Relaxed structures from a DFT study of the aqueous cleavage of the Si-O bond of Si(OSiH3)(OH)2-OSiH3 (a cluster model of SiO2) by HF with acetic acid; 3 further explicit waters, its parts already together

They can include metastable forms and fragments. Learned potentials proposed many of the starting structures.

The reactants' complex (2 C, 1 F, 19 H, 9 O and 3 Si atoms, singlet), relaxed in B3LYP-D4 in a continuum of water:
34
pbc="F F F"
O -0.591 0.235 1.683
Si -1.156 -1.02 0.801
O -2.72 -0.858 0.412
O -0.266 -1.163 -0.576
Si 1.069 -2.019 -1.085
O -0.97 -2.376 1.664
Si -0.344 -3.176 2.963
F -3.614 1.627 0.256
C 1.594 2.361 -1.98
C 1.44 1.899 -0.565
O 0.449 2.17 0.128
O 2.422 1.151 -0.125
O -1.431 0.344 -2.732
O -1.929 2.461 -1.177
O 2.144 0.205 2.293
H -0.255 1.024 1.186
H -3.113 0.049 0.372
H 0.649 -3.38 -1.491
H 2.057 -2.107 0.014
H 1.633 -1.293 -2.243
H -1.13 -2.848 4.175
H 1.069 -2.777 3.161
H -0.427 -4.627 2.683
H -1.026 -0.22 -2.042
H 0.91 3.192 -2.191
H 1.34 1.513 -2.637
H 2.635 2.645 -2.185
H 1.173 0.079 2.339
H -0.714 0.522 -3.36
H -1.081 2.505 -0.671
H 2.283 0.811 0.827
H -1.77 1.726 -1.836
H 2.516 -0.691 2.33
H -2.846 2.036 -0.391

The products' complex (2 C, 1 F, 19 H, 9 O and 3 Si atoms, singlet), relaxed in B3LYP-D4 in a continuum of water:
34
pbc="F F F"
O 0.691 1.218 2.132
Si -0.64 1.746 1.384
O -0.375 2.251 -0.134
O -1.839 0.672 1.407
Si -3.429 0.237 1.375
O 2.398 -0.263 0.661
Si 3.712 -1.132 1.197
F -1.141 3.003 2.259
C -0.625 -2.749 0.458
C -0.603 -1.659 -0.566
O -1.77 -1.346 -1.075
O 0.431 -1.064 -0.892
O 1.017 0.489 -3.117
O -1.729 1.009 -2.205
O 2.069 2.047 -1.067
H 1.352 0.667 1.638
H 0.574 2.249 -0.484
H -4.015 0.559 0.054
H -3.515 -1.215 1.638
H -4.154 0.984 2.431
H 4.515 -0.194 2.011
H 3.275 -2.284 2.024
H 4.506 -1.63 0.048
H -1.731 -0.474 -1.601
H -1.405 -3.488 0.232
H -0.869 -2.284 1.428
H 0.361 -3.224 0.534
H 1.715 -0.712 0.089
H 0.778 -0.14 -2.4
H 0.167 0.924 -3.302
H -2.629 1.357 -2.3
H -1.314 1.54 -1.483
H 1.816 1.567 -1.893
H 2.409 1.341 -0.481

An intermediate (2 C, 1 F, 19 H, 9 O and 3 Si atoms, singlet), relaxed in B3LYP-D4 in a continuum of water:
34
pbc="F F F"
O -1.606 0.972 -1.036
Si -0.933 -0.568 -1.183
O -0.274 -1.252 0.216
O -0.97 -1.418 -2.616
Si -1.998 -2.47 -3.352
O 0.647 0.117 -1.648
Si 1.543 -0.273 -2.979
F -2.449 -1.221 -0.721
C 2.739 2.163 2.116
C 2.121 1.218 1.13
O 1.797 1.762 -0.02
O 1.903 0.028 1.382
O -2.474 1.416 1.545
O -1.498 -0.805 2.403
O 0.639 -0.478 3.801
H -0.997 1.682 -1.285
H 0.62 -0.921 0.454
H -1.375 -2.848 -4.644
H -3.316 -1.843 -3.619
H -2.195 -3.694 -2.538
H 2.806 0.503 -2.858
H 1.894 -1.713 -3.029
H 0.884 0.121 -4.247
H -1.051 -1.087 1.514
H 3.214 1.609 2.934
H 1.938 2.799 2.527
H 3.464 2.821 1.617
H 1.343 1.093 -0.645
H -2.239 1.329 0.587
H -3.442 1.469 1.572
H -1.934 0.096 2.176
H -0.713 -0.634 3.04
H 0.666 0.315 4.359
H 1.246 -0.289 3.049

An intermediate (2 C, 1 F, 19 H, 9 O and 3 Si atoms, singlet), relaxed in B3LYP-D4 in a continuum of water:
34
pbc="F F F"
O 1.075 1.084 -2.279
Si 0.183 1.312 -0.884
O 0.718 0.637 0.535
O -1.341 1.953 -0.985
Si -2.063 3.425 -0.821
O -0.65 -0.327 -1.24
Si -2.313 -0.548 -1.422
F 0.904 2.821 -0.567
C -0.737 -3.032 3.298
C -0.037 -2.226 2.244
O 0.925 -2.642 1.597
O -0.549 -1.023 2.069
O 0.799 -2.323 -1.124
O 2.82 -1.079 -2.409
O 2.252 1.971 2.31
H 1.654 1.834 -2.484
H 1.288 1.194 1.126
H -1.552 4.378 -1.836
H -1.834 3.977 0.536
H -3.515 3.215 -1.029
H -2.45 -2.01 -1.621
H -2.809 0.163 -2.616
H -3.044 -0.148 -0.204
H 2.238 -0.286 -2.46
H -0.692 -2.497 4.259
H -1.801 -3.133 3.03
H -0.279 -4.023 3.396
H -0.029 -1.206 -1.201
H 0.987 -2.425 -0.162
H 1.637 -2.012 -1.556
H 2.937 -1.37 -3.327
H -0.025 -0.459 1.406
H 2.103 2.93 2.312
H 3.197 1.874 2.11
